Relaxed surfaces of Fe3Pt (Pm-3m)

Miller indices refer to the conventional cell with roughly a = 3.7 Å. A slab's termination, or an adsorbate's site, needn't be the most stable one. Unless it was free, the lattice is the bulk crystal's, which may come from another functional.

A (111) slab (15 Fe and 5 Pt atoms, net moment 47.1 μB), relaxed in r2SCAN:
20
Lattice="5.2974 0 0 2.6487 4.5877 0 0 0 22.8706" pbc="T T F"
Fe 2.649 0.012 7.123
Fe 1.334 2.288 7.123
Fe 3.963 2.288 7.123
Pt 0 0 7.162
Fe 1.336 0.771 9.292
Fe 3.962 0.771 9.292
Fe 2.649 3.045 9.292
Pt 5.297 3.058 9.266
Pt 2.649 1.529 11.435
Fe 5.297 1.529 11.435
Fe 3.973 3.823 11.435
Fe 6.622 3.823 11.435
Pt 0 0 13.604
Fe 2.649 0.013 13.579
Fe 1.336 2.287 13.579
Fe 3.962 2.287 13.579
Fe 1.334 0.77 15.747
Fe 3.963 0.77 15.747
Fe 2.649 3.047 15.747
Pt 5.297 3.058 15.709

A (110) slab (12 Fe and 4 Pt atoms, net moment 37.9 μB), relaxed in r2SCAN with the first 8 atoms held:
16
Lattice="3.7458 0 0 0 5.2974 0 0 0 23.4905" pbc="T T F"
Pt 0 0 9.759
Fe 0 2.649 9.759
Fe 1.873 1.324 11.083
Fe 1.873 3.973 11.083
Fe 0 0 12.407
Pt 0 2.649 12.407
Fe 1.873 1.324 13.732
Fe 1.873 3.973 13.732
Fe 0 0 7.116
Pt 0 2.649 7.21
Fe 1.873 1.273 8.342
Fe 1.873 4.025 8.342
Fe 0 2.649 15
Pt 0 0 15.149
Fe 1.873 1.391 16.123
Fe 1.873 3.906 16.123

A (221) slab (54 Fe and 18 Pt atoms, net moment 169.8 μB), relaxed in r2SCAN:
72
Lattice="5.2974 0 0 0 15.8922 0 0 0 25.4575" pbc="T T F"
Fe 1.267 1.005 7.454
Fe 4.03 1.005 7.454
Fe 2.649 6.9 7.75
Pt 0 6.838 7.829
Fe 0 14.725 7.833
Pt 2.649 14.763 7.888
Fe 1.331 12.61 8.4
Fe 3.966 12.61 8.4
Fe 1.314 4.718 8.5
Fe 3.983 4.718 8.5
Pt 2.649 2.581 8.932
Pt 0 10.499 8.925
Fe 2.649 10.465 8.863
Fe 0 2.54 9.03
Fe 1.35 8.372 9.432
Fe 3.948 8.372 9.432
Fe 1.342 0.329 9.755
Fe 3.955 0.329 9.755
Pt 2.649 6.214 10.236
Fe 0 6.303 10.328
Pt 0 14.036 10.291
Fe 2.649 13.987 10.303
Fe 1.32 3.993 10.842
Fe 3.977 3.993 10.842
Fe 1.321 11.815 10.838
Fe 3.977 11.815 10.838
Fe 0 9.534 11.364
Pt 2.649 9.636 11.39
Pt 0 1.764 11.518
Fe 2.649 1.804 11.512
Fe 1.332 7.489 12.119
Fe 3.965 7.489 12.119
Fe 1.315 15.466 12.199
Fe 3.982 15.466 12.199
Pt 0 5.297 12.729
Fe 2.649 5.297 12.729
Fe 0 13.244 12.729
Pt 2.649 13.244 12.729
Fe 1.332 3.106 13.339
Fe 3.965 3.106 13.339
Fe 1.315 11.021 13.259
Fe 3.982 11.021 13.259
Pt 0 8.831 13.94
Fe 2.649 8.791 13.945
Pt 2.649 0.959 14.068
Fe 0 1.061 14.093
Fe 1.32 6.602 14.616
Fe 3.977 6.602 14.616
Fe 1.321 14.672 14.619
Fe 3.977 14.672 14.619
Fe 0 4.292 15.129
Pt 2.649 4.381 15.221
Pt 0 12.451 15.166
Fe 2.649 12.5 15.155
Fe 1.342 10.265 15.702
Fe 3.955 10.265 15.702
Fe 1.35 2.223 16.025
Fe 3.948 2.223 16.025
Fe 0 8.055 16.428
Pt 0 0.096 16.532
Pt 2.649 8.014 16.526
Fe 2.649 0.13 16.595
Fe 1.314 5.877 16.958
Fe 3.983 5.877 16.958
Fe 1.331 13.877 17.058
Fe 3.966 13.877 17.058
Pt 0 3.757 17.628
Pt 2.649 11.724 17.569
Fe 0 11.762 17.624
Fe 2.649 3.695 17.708
Fe 1.267 9.59 18.004
Fe 4.03 9.59 18.004

A (100) slab (9 Fe and 3 Pt atoms, net moment 28.4 μB), relaxed in r2SCAN with the first 4 atoms held:
12
Lattice="3.7458 0 0 0 3.7458 0 0 0 23.5846" pbc="T T F"
Pt 0 0 10.856
Fe 1.873 1.873 10.856
Fe 1.873 0 12.729
Fe 0 1.873 12.729
Fe 1.873 1.873 7.11
Pt 0 0 7.163
Fe 1.873 0 8.972
Fe 0 1.873 8.972
Pt 0 0 14.597
Fe 1.873 1.873 14.597
Fe 1.873 0 16.456
Fe 0 1.873 16.456
